Relaxed structures from a DFT study of these cases:
- La vacancy in LaSi2 (I41/amd)
- interstitial Si in LaSi2 (I41/amd)
- interstitial La in LaSi2 (I41/amd)
- off-center Si on La's site in LaSi2 (I41/amd)
- Si vacancy in LaSi2 (I41/amd)
- off-center La on Si's site in LaSi2 (I41/amd)

They can include metastable forms and reference structures, such as a clean host or a free molecule. Learned potentials proposed many of the starting structures, and made any amorphous part.

A periodic cell (La72Si143), relaxed in r2SCAN:
215
Lattice="13.1152 -13.1152 0 -13.1152 -13.1152 0 0 -13.1152 -13.7244" pbc="T T T"
La 6.564 -28.414 -13.709
La -6.551 -19.675 -13.709
La 2.179 -19.675 -13.709
La -2.186 -19.647 -13.702
La -2.186 -15.327 -13.702
La 2.179 -15.299 -13.709
Si -0.001 -34.981 -12.564
Si -4.374 -30.602 -12.57
Si 0.002 -30.602 -12.57
Si -8.744 -26.228 -12.554
Si -4.371 -26.223 -12.564
Si -0.001 -26.223 -12.564
Si 4.372 -26.228 -12.554
Si 8.748 -26.246 -12.552
Si -8.743 -21.861 -12.554
Si 4.372 -21.861 -12.554
Si 8.744 -21.866 -12.564
Si -4.367 -21.843 -12.552
Si -0.005 -21.843 -12.552
Si -0.005 -13.131 -12.552
Si 4.38 -30.602 -12.548
Si -4.398 -17.487 -12.537
Si 0.026 -17.487 -12.537
Si 4.364 -17.487 -12.548
Si -0.005 -37.171 -11.467
Si -4.373 -32.791 -11.479
Si 0.001 -32.791 -11.479
Si 4.374 -32.79 -11.456
Si -8.745 -28.414 -11.456
Si -4.373 -28.414 -11.479
Si 0.001 -28.414 -11.479
Si 4.374 -28.414 -11.456
Si 8.748 -24.055 -11.467
Si -8.743 -24.044 -11.457
Si -4.367 -24.034 -11.467
Si -0.005 -24.034 -11.467
Si 4.372 -24.044 -11.457
Si 4.37 -19.675 -11.456
Si -4.367 -19.66 -11.448
Si -0.004 -19.66 -11.448
Si -4.367 -15.314 -11.448
Si -0.004 -15.314 -11.448
La -2.186 -30.602 -10.315
La 2.185 -30.602 -10.303
La -6.556 -26.227 -10.298
La -2.186 -26.225 -10.308
La 2.184 -26.227 -10.298
La 6.559 -26.23 -10.289
La -10.931 -21.862 -10.298
La -6.556 -21.859 -10.289
La -2.186 -21.855 -10.288
La 2.184 -21.859 -10.289
La 6.559 -21.862 -10.298
La 10.929 -21.864 -10.308
La -6.569 -17.487 -10.267
La -2.186 -17.487 -10.28
La 2.197 -17.487 -10.267
La 6.559 -17.487 -10.303
La -2.186 -13.119 -10.288
La 2.184 -13.115 -10.289
Si 0.002 -32.786 -9.144
Si -4.374 -28.418 -9.144
Si 0.002 -28.418 -9.144
Si 4.37 -28.414 -9.12
Si -8.743 -24.044 -9.12
Si -4.37 -24.045 -9.13
Si -0.002 -24.045 -9.13
Si 4.372 -24.044 -9.12
Si 8.745 -24.044 -9.13
Si -8.745 -19.675 -9.12
Si -4.378 -19.674 -9.113
Si 0.006 -19.674 -9.113
Si 4.373 -19.675 -9.12
Si 8.742 -19.671 -9.144
Si -4.378 -15.3 -9.113
Si 0.006 -15.3 -9.113
Si 4.373 -15.299 -9.12
Si -0.002 -10.929 -9.13
Si -2.186 -28.406 -8.059
Si 10.929 -19.683 -8.059
Si 2.185 -28.416 -8.036
Si -2.186 -24.05 -8.028
Si -6.556 -24.047 -8.026
Si 2.184 -24.047 -8.026
Si 6.559 -24.042 -8.026
Si -10.931 -19.673 -8.036
Si -6.562 -19.678 -8.019
Si -2.186 -19.674 -8.024
Si 2.191 -19.678 -8.019
Si 6.559 -19.673 -8.036
Si -6.562 -15.296 -8.019
Si -2.186 -15.299 -8.024
Si 2.191 -15.296 -8.019
Si 6.559 -15.3 -8.036
Si -2.186 -10.924 -8.028
Si 2.184 -10.927 -8.026
La -0.005 -30.602 -6.883
La -4.369 -26.242 -6.875
La -0.003 -26.242 -6.875
La 4.37 -26.23 -6.856
La -8.746 -21.859 -6.856
La -4.372 -21.867 -6.858
La 0 -21.867 -6.858
La 4.374 -21.859 -6.856
La 8.746 -21.847 -6.875
La -8.745 -17.487 -6.854
La -4.375 -17.487 -6.851
La 0.003 -17.487 -6.851
La 4.373 -17.487 -6.854
La 8.748 -17.487 -6.883
La -4.372 -13.107 -6.858
La 0 -13.107 -6.858
La 4.374 -13.115 -6.856
La -0.003 -8.732 -6.875
Si -2.186 -28.506 -5.722
Si 2.184 -28.426 -5.7
Si -6.553 -24.057 -5.689
Si -2.186 -24.081 -5.691
Si 2.181 -24.057 -5.689
Si 6.562 -24.032 -5.689
Si -10.931 -19.663 -5.7
Si -6.562 -19.675 -5.684
Si -2.186 -19.675 -5.688
Si 2.19 -19.675 -5.684
Si 6.56 -19.663 -5.7
Si 10.929 -19.583 -5.722
Si -6.562 -15.299 -5.684
Si -2.186 -15.299 -5.688
Si 2.19 -15.299 -5.684
Si 6.56 -15.311 -5.7
Si -2.186 -10.893 -5.691
Si 2.181 -10.917 -5.689
Si -2.186 -26.293 -4.629
Si 2.175 -26.248 -4.597
Si -6.557 -21.865 -4.596
Si -2.186 -21.871 -4.606
Si 2.186 -21.865 -4.596
Si 6.569 -21.84 -4.597
Si -10.93 -17.487 -4.588
Si -6.562 -17.487 -4.59
Si -2.186 -17.487 -4.597
Si 2.19 -17.487 -4.59
Si 6.558 -17.487 -4.588
Si -6.557 -13.109 -4.596
Si -2.186 -13.102 -4.607
Si 2.186 -13.109 -4.596
Si 6.569 -13.133 -4.597
Si -2.186 -8.68 -4.629
Si 2.175 -8.725 -4.597
Si 10.929 -17.487 -4.531
La 0.016 -28.431 -3.445
La -4.365 -24.067 -3.431
La -0.006 -24.067 -3.431
La 4.372 -24.044 -3.428
La -8.758 -19.669 -3.426
La -4.375 -19.677 -3.43
La 0.003 -19.677 -3.43
La 4.386 -19.669 -3.426
La 8.727 -19.658 -3.445
La -8.758 -15.304 -3.426
La -4.375 -15.297 -3.43
La 0.003 -15.297 -3.43
La 4.386 -15.304 -3.426
La 8.727 -15.316 -3.445
La -4.365 -10.907 -3.431
La -0.006 -10.907 -3.431
La 4.372 -10.929 -3.428
La 0.016 -6.543 -3.445
Si -2.186 -21.874 -2.27
Si 2.188 -21.863 -2.262
Si -6.579 -17.487 -2.255
Si -2.186 -17.487 -2.262
Si 2.208 -17.487 -2.255
Si 10.929 -13.196 -2.281
Si -10.937 -13.12 -2.26
Si -6.56 -13.111 -2.262
Si -2.186 -13.1 -2.27
Si 2.188 -13.111 -2.262
Si 6.565 -13.12 -2.26
Si -6.55 -8.738 -2.26
Si -2.186 -8.663 -2.281
Si 2.179 -8.738 -2.26
Si 6.556 -8.748 -2.262
Si 6.618 -17.487 -2.246
Si 2.125 -4.372 -2.246
Si -0.007 -26.248 -1.165
Si -4.371 -21.867 -1.175
Si -0.001 -21.867 -1.175
Si 4.378 -21.859 -1.166
Si -8.792 -17.487 -1.16
Si -4.377 -17.487 -1.179
Si 0.005 -17.487 -1.179
Si 4.42 -17.487 -1.16
Si 8.828 -17.487 -1.153
Si -8.75 -13.115 -1.166
Si -4.371 -13.107 -1.175
Si -0.001 -13.107 -1.175
Si 4.378 -13.115 -1.166
Si 8.75 -13.132 -1.165
Si -4.365 -8.726 -1.165
Si -0.007 -8.726 -1.165
Si 4.365 -8.744 -1.166
Si -0.084 -4.372 -1.153
La -2.186 -19.679 -0.012
La 2.197 -19.672 -0.003
La -6.569 -15.302 -0.003
La -2.186 -15.295 -0.012
La 2.197 -15.302 -0.003
La 10.929 -10.955 -0.015
La -10.931 -10.935 0
La -6.556 -10.924 0
La -2.186 -10.904 -0.015
La 2.184 -10.924 0
La 6.559 -10.935 0
La 6.546 -6.557 -0.003

A periodic cell (La73Si143), relaxed in r2SCAN:
216
Lattice="13.1152 -13.1152 0 -13.1152 -13.1152 0 0 -13.1152 -13.7244" pbc="T T T"
La -10.903 -28.401 -13.701
La 6.532 -28.401 -13.701
La -10.912 -24.04 -13.717
La 6.54 -24.04 -13.717
La -6.575 -19.679 -13.701
La 2.203 -19.679 -13.701
La -2.186 -19.615 -13.671
La -2.186 -15.206 -13.463
Si 0.006 -34.989 -12.577
Si -4.372 -30.6 -12.572
Si 0.001 -30.6 -12.572
Si -4.364 -26.216 -12.557
Si -0.007 -26.216 -12.557
Si -8.739 -21.86 -12.555
Si 4.367 -21.86 -12.555
Si 8.738 -21.874 -12.577
Si 4.377 -30.601 -12.537
Si -8.73 -26.218 -12.547
Si 4.358 -26.218 -12.547
Si 8.72 -26.234 -12.541
Si -4.367 -21.835 -12.546
Si -0.005 -21.835 -12.546
Si -4.4 -17.489 -12.474
Si 0.028 -17.489 -12.474
Si 4.366 -17.485 -12.537
Si 0.023 -13.119 -12.541
Si 0.004 -37.17 -11.467
Si -4.373 -32.799 -11.502
Si 0.001 -32.799 -11.502
Si 4.365 -32.794 -11.455
Si -8.73 -28.408 -11.464
Si -4.368 -28.408 -11.479
Si -0.004 -28.408 -11.479
Si 4.358 -28.408 -11.464
Si 8.739 -24.055 -11.467
Si -8.731 -24.039 -11.458
Si -4.362 -24.028 -11.46
Si -0.009 -24.028 -11.46
Si 4.359 -24.039 -11.458
Si 4.379 -19.678 -11.455
Si 8.689 -28.422 -11.402
Si -4.385 -19.664 -11.421
Si 0.013 -19.664 -11.421
Si 0.054 -15.307 -11.402
La -2.186 -30.594 -10.32
La 2.182 -30.605 -10.308
La -6.55 -26.222 -10.3
La -2.186 -26.226 -10.294
La 2.178 -26.222 -10.3
La 6.544 -26.225 -10.283
La -10.925 -21.871 -10.308
La -6.555 -21.862 -10.286
La -2.186 -21.855 -10.282
La 2.183 -21.862 -10.286
La 6.553 -21.871 -10.308
La 10.929 -21.883 -10.337
La 6.562 -17.49 -10.308
La -2.186 -13.111 -10.265
La 2.2 -13.11 -10.283
La -6.581 -17.492 -10.248
La -2.186 -17.491 -10.25
La 2.209 -17.492 -10.248
Si 0.018 -32.811 -9.175
Si 8.726 -19.696 -9.175
Si -4.36 -28.408 -9.143
Si -0.012 -28.408 -9.143
Si 4.369 -28.41 -9.131
Si 8.737 -24.054 -9.133
Si -8.739 -24.038 -9.125
Si -4.369 -24.049 -9.121
Si -0.003 -24.049 -9.121
Si 4.368 -24.038 -9.125
Si -8.739 -19.683 -9.123
Si -4.381 -19.681 -9.092
Si 0.009 -19.681 -9.092
Si 4.368 -19.683 -9.123
Si -4.391 -15.297 -9.075
Si 0.019 -15.297 -9.075
Si 4.375 -15.295 -9.131
Si 0.007 -10.939 -9.133
Si 10.929 -19.699 -8.162
Si 2.188 -28.413 -8.064
Si -10.917 -19.687 -8.053
Si 6.546 -19.687 -8.053
Si 6.555 -15.298 -8.064
Si -2.186 -28.41 -8.009
Si -6.557 -24.05 -8.033
Si -2.186 -24.059 -8.018
Si 2.186 -24.05 -8.033
Si 6.554 -24.043 -8.032
Si -6.56 -19.69 -8.011
Si -2.186 -19.684 -8.009
Si 2.188 -19.69 -8.011
Si -6.567 -15.293 -8.004
Si -2.186 -15.297 -8.003
Si 2.196 -15.293 -8.004
Si -2.186 -10.923 -8.044
Si 2.189 -10.928 -8.032
La 0.022 -30.621 -6.928
La -4.377 -26.251 -6.854
La 0.005 -26.251 -6.854
La 4.389 -26.219 -6.871
La -8.744 -21.865 -6.858
La -4.371 -21.874 -6.851
La -0.001 -21.874 -6.851
La 4.373 -21.865 -6.858
La 8.727 -21.881 -6.896
La -8.727 -17.491 -6.869
La 4.355 -17.491 -6.869
La 8.722 -17.506 -6.928
La 4.354 -13.104 -6.871
La 0.017 -8.765 -6.896
La -4.372 -17.492 -6.839
La 0 -17.492 -6.839
La -4.37 -13.1 -6.848
La -0.002 -13.1 -6.848
Si 10.929 -19.824 -5.859
Si 2.266 -28.413 -5.741
Si -2.186 -24.082 -5.681
Si -6.562 -24.042 -5.698
Si 2.19 -24.042 -5.698
Si 6.564 -24.029 -5.693
Si -10.921 -19.675 -5.718
Si -6.557 -19.684 -5.68
Si -2.186 -19.697 -5.675
Si 2.185 -19.684 -5.68
Si 6.549 -19.675 -5.718
Si -6.543 -15.292 -5.674
Si -2.186 -15.292 -5.67
Si 2.171 -15.292 -5.674
Si 6.477 -15.298 -5.741
Si -2.186 -10.912 -5.706
Si 2.179 -10.914 -5.693
Si -2.186 -28.53 -5.633
Si 10.929 -17.771 -4.864
Si -2.186 -26.278 -4.584
Si 2.25 -26.211 -4.608
Si -6.558 -21.869 -4.592
Si -2.186 -21.89 -4.594
Si 2.186 -21.869 -4.592
Si 6.567 -21.844 -4.602
Si -10.907 -17.491 -4.631
Si -6.554 -17.489 -4.597
Si -2.186 -17.496 -4.593
Si 2.182 -17.489 -4.597
Si 6.535 -17.491 -4.631
Si -6.547 -13.097 -4.595
Si -2.186 -13.091 -4.595
Si 2.175 -13.097 -4.595
Si 6.494 -13.096 -4.608
Si -2.186 -8.761 -4.608
Si 2.177 -8.729 -4.602
La 0.289 -28.299 -3.494
La 8.712 -19.671 -3.473
La 8.454 -15.184 -3.494
La 0.032 -6.556 -3.473
La -4.383 -24.073 -3.423
La 0.011 -24.073 -3.423
La 4.39 -24.032 -3.429
La -8.745 -19.677 -3.435
La -4.375 -19.682 -3.428
La 0.003 -19.682 -3.428
La 4.374 -19.677 -3.435
La -8.72 -15.286 -3.43
La -4.37 -15.293 -3.422
La -0.002 -15.293 -3.422
La 4.348 -15.286 -3.43
La -4.366 -10.904 -3.425
La -0.006 -10.904 -3.425
La 4.354 -10.916 -3.429
La 10.929 -16.554 -2.424
Si -2.186 -21.894 -2.261
Si 2.194 -21.865 -2.26
Si -10.887 -17.486 -2.28
Si -6.577 -17.486 -2.265
Si -2.186 -17.489 -2.26
Si 2.205 -17.486 -2.265
Si 6.515 -17.486 -2.28
Si -10.869 -13.081 -2.257
Si -6.544 -13.101 -2.262
Si -2.186 -13.094 -2.26
Si 2.172 -13.101 -2.262
Si 6.498 -13.081 -2.257
Si -6.549 -8.731 -2.261
Si 2.177 -8.731 -2.261
Si 6.55 -8.75 -2.26
Si -2.186 -8.642 -2.258
Si 10.929 -13.256 -2.232
Si 0.04 -26.228 -1.158
Si -4.376 -21.872 -1.181
Si 0.004 -21.872 -1.181
Si 4.381 -21.855 -1.167
Si -4.383 -17.49 -1.18
Si 0.011 -17.49 -1.18
Si -8.715 -13.104 -1.155
Si -4.367 -13.099 -1.166
Si -0.004 -13.099 -1.166
Si 4.343 -13.104 -1.155
Si 8.703 -13.113 -1.158
Si -4.365 -8.712 -1.162
Si -0.007 -8.712 -1.162
Si 4.362 -8.74 -1.167
Si 8.639 -17.557 -1.093
Si -8.756 -17.491 -1.147
Si 4.384 -17.491 -1.147
Si 0.105 -4.442 -1.093
La -2.186 -19.684 -0.023
La 2.196 -19.674 -0.007
La -6.556 -15.297 -0.002
La -2.186 -15.293 -0.011
La 2.185 -15.297 -0.002
La 10.929 -10.971 -0.011
La -6.546 -10.914 0.001
La -2.186 -10.895 -0.009
La 2.174 -10.914 0.001
La 6.547 -6.559 -0.007

A periodic cell (La71Si145), relaxed in r2SCAN:
216
Lattice="13.1152 -13.1152 0 -13.1152 -13.1152 0 0 -13.1152 -13.7244" pbc="T T T"
La 2.184 -32.788 -13.722
La -6.557 -28.418 -13.721
La 2.186 -28.417 -13.72
La 6.542 -28.417 -13.72
La 10.944 -24.064 -13.72
La 6.541 -24.031 -13.722
Si 0.001 -34.968 -12.567
Si -4.373 -30.599 -12.556
Si -0.002 -30.604 -12.554
Si 4.363 -30.603 -12.557
Si 8.728 -26.263 -12.566
Si -4.372 -26.236 -12.557
Si -0.003 -26.231 -12.555
Si 4.363 -26.23 -12.552
Si 4.371 -21.855 -12.555
Si 8.743 -21.872 -12.553
Si -8.739 -21.848 -12.555
Si -4.376 -21.846 -12.555
Si 0.004 -21.848 -12.561
Si -4.362 -17.459 -12.563
Si 0.003 -17.508 -12.559
Si 4.37 -17.487 -12.559
Si -8.74 -26.23 -12.546
Si 0.151 -13.031 -12.54
Si -4.372 -32.788 -11.463
Si -0.003 -32.79 -11.46
Si 4.369 -32.783 -11.457
Si -8.751 -28.42 -11.457
Si -4.371 -28.418 -11.453
Si -0.003 -28.417 -11.456
Si 4.369 -28.418 -11.459
Si 8.742 -24.079 -11.476
Si -8.737 -24.04 -11.456
Si -4.373 -24.044 -11.469
Si -0.002 -24.038 -11.469
Si 4.367 -24.043 -11.459
Si 0.013 -19.664 -11.468
Si 4.375 -19.672 -11.46
Si -4.375 -19.642 -11.474
Si -4.325 -15.305 -11.468
Si -0.072 -15.288 -11.536
Si 0.003 -37.131 -11.444
La -2.162 -13.146 -10.364
La -2.187 -30.603 -10.289
La 2.179 -30.602 -10.288
La -6.555 -26.234 -10.287
La -2.188 -26.232 -10.289
La 2.179 -26.231 -10.289
La 6.545 -26.234 -10.29
La -10.925 -21.855 -10.29
La -6.558 -21.853 -10.293
La 2.187 -21.857 -10.293
La 6.557 -21.858 -10.293
La 10.927 -21.865 -10.298
La -2.187 -21.847 -10.307
La -6.569 -17.484 -10.295
La -2.178 -17.464 -10.333
La 2.187 -17.482 -10.294
La 6.558 -17.486 -10.29
La 2.192 -13.128 -10.272
Si 0.032 -15.311 -9.162
Si -0.003 -32.789 -9.124
Si -4.37 -28.418 -9.115
Si -0.006 -28.417 -9.117
Si 4.361 -28.42 -9.119
Si 8.739 -24.055 -9.14
Si -8.738 -24.044 -9.121
Si -4.372 -24.041 -9.135
Si -0.006 -24.041 -9.133
Si 4.37 -24.043 -9.123
Si -8.746 -19.67 -9.12
Si -4.375 -19.662 -9.138
Si 0.005 -19.668 -9.133
Si 4.372 -19.667 -9.122
Si 8.743 -19.673 -9.128
Si -4.386 -15.301 -9.145
Si 4.37 -15.307 -9.116
Si 0.005 -10.935 -9.11
Si -2.167 -15.298 -8.061
Si -2.187 -28.418 -8.006
Si 2.177 -28.417 -8.018
Si -6.554 -24.044 -8.027
Si -2.191 -24.031 -8.049
Si 2.181 -24.042 -8.033
Si 6.557 -24.049 -8.035
Si -10.934 -19.671 -8.026
Si -6.56 -19.666 -8.033
Si -2.186 -19.659 -8.045
Si 2.189 -19.669 -8.033
Si 6.56 -19.671 -8.028
Si 10.928 -19.681 -8.034
Si -6.567 -15.304 -8.024
Si 2.185 -15.31 -8.009
Si 6.559 -15.304 -8.019
Si -2.187 -10.954 -8.045
Si 2.192 -10.93 -8.024
La -4.365 -26.226 -6.857
La -0.017 -26.225 -6.85
La 4.366 -26.231 -6.861
La -8.741 -21.857 -6.86
La -4.373 -21.85 -6.874
La -0.003 -21.854 -6.869
La 4.373 -21.857 -6.864
La 8.743 -21.87 -6.872
La -8.755 -17.488 -6.853
La -4.373 -17.48 -6.873
La 0.005 -17.48 -6.867
La 4.38 -17.488 -6.851
La 8.751 -17.488 -6.851
La -4.371 -13.124 -6.878
La 0.005 -13.132 -6.874
La 4.376 -13.118 -6.856
La 0 -8.75 -6.863
La -0.009 -30.601 -6.847
Si -2.183 -28.398 -5.664
Si 2.161 -28.418 -5.679
Si -6.553 -24.041 -5.691
Si -2.195 -24.045 -5.715
Si 2.185 -24.039 -5.701
Si 6.559 -24.049 -5.699
Si -10.934 -19.673 -5.689
Si -6.556 -19.67 -5.696
Si -2.189 -19.671 -5.706
Si 2.186 -19.67 -5.698
Si 6.564 -19.675 -5.691
Si 10.926 -19.682 -5.7
Si -6.566 -15.303 -5.69
Si -2.188 -15.302 -5.719
Si 2.199 -15.306 -5.675
Si 6.572 -15.301 -5.679
Si -2.186 -10.938 -5.707
Si 2.188 -10.934 -5.691
Si -2.196 -26.198 -4.563
Si 2.18 -26.225 -4.615
Si -6.552 -21.858 -4.602
Si -2.191 -21.861 -4.608
Si 2.186 -21.853 -4.604
Si 6.561 -21.862 -4.604
Si -10.94 -17.491 -4.584
Si -6.558 -17.487 -4.597
Si -2.187 -17.485 -4.61
Si 2.189 -17.488 -4.589
Si 6.568 -17.49 -4.586
Si 10.929 -17.501 -4.579
Si -6.558 -13.118 -4.6
Si -2.186 -13.121 -4.607
Si 2.19 -13.121 -4.591
Si 6.562 -13.111 -4.591
Si -2.189 -8.754 -4.605
Si 2.187 -8.745 -4.601
La -0.013 -24.038 -3.453
La -0.031 -28.393 -3.361
La -4.367 -24.044 -3.43
La 4.375 -24.041 -3.434
La -8.743 -19.673 -3.431
La -4.37 -19.672 -3.434
La -0.004 -19.67 -3.437
La 4.377 -19.673 -3.431
La 8.747 -19.684 -3.43
La -8.75 -15.303 -3.426
La -4.372 -15.302 -3.436
La -0.002 -15.303 -3.436
La 4.383 -15.302 -3.418
La 8.766 -15.293 -3.392
La -4.372 -10.936 -3.437
La -0.001 -10.936 -3.435
La 4.374 -10.928 -3.431
La -0.004 -6.57 -3.434
Si -2.189 -21.866 -2.267
Si 2.191 -21.852 -2.268
Si -6.558 -17.487 -2.261
Si -2.187 -17.486 -2.271
Si 2.186 -17.489 -2.255
Si 6.588 -17.49 -2.25
Si 10.925 -17.44 -2.257
Si -10.9 -13.113 -2.28
Si -6.56 -13.118 -2.265
Si -2.187 -13.118 -2.269
Si 2.193 -13.117 -2.256
Si 6.566 -13.102 -2.256
Si -6.553 -8.746 -2.268
Si -2.188 -8.746 -2.265
Si 2.188 -8.748 -2.266
Si 6.558 -8.74 -2.265
Si 10.942 -13.187 -2.189
Si 2.151 -4.373 -2.248
Si 0.084 -26.079 -1.184
Si -4.371 -21.86 -1.166
Si 0 -21.855 -1.178
Si 4.382 -21.854 -1.17
Si -8.757 -17.487 -1.171
Si -4.369 -17.488 -1.169
Si -0.006 -17.487 -1.167
Si 4.384 -17.492 -1.169
Si 8.772 -17.477 -1.161
Si -8.738 -13.114 -1.158
Si -4.373 -13.118 -1.171
Si -0.001 -13.118 -1.169
Si 4.382 -13.112 -1.163
Si 8.723 -13.112 -1.166
Si -4.373 -8.752 -1.167
Si 0 -8.752 -1.172
Si 4.375 -8.744 -1.169
Si -0.033 -4.387 -1.158
La -2.187 -19.673 -0.003
La -2.188 -15.303 0
La -10.911 -10.911 0
La -6.558 -10.931 -0.002
La -2.187 -10.929 -0.004
La 2.186 -10.929 0
La -6.565 -6.565 0
La -2.186 -6.573 -0.004
La 2.2 -6.574 -0.003
La 6.558 -6.558 0
La 2.166 -2.171 -0.004
Si -1.43 -1.43 0
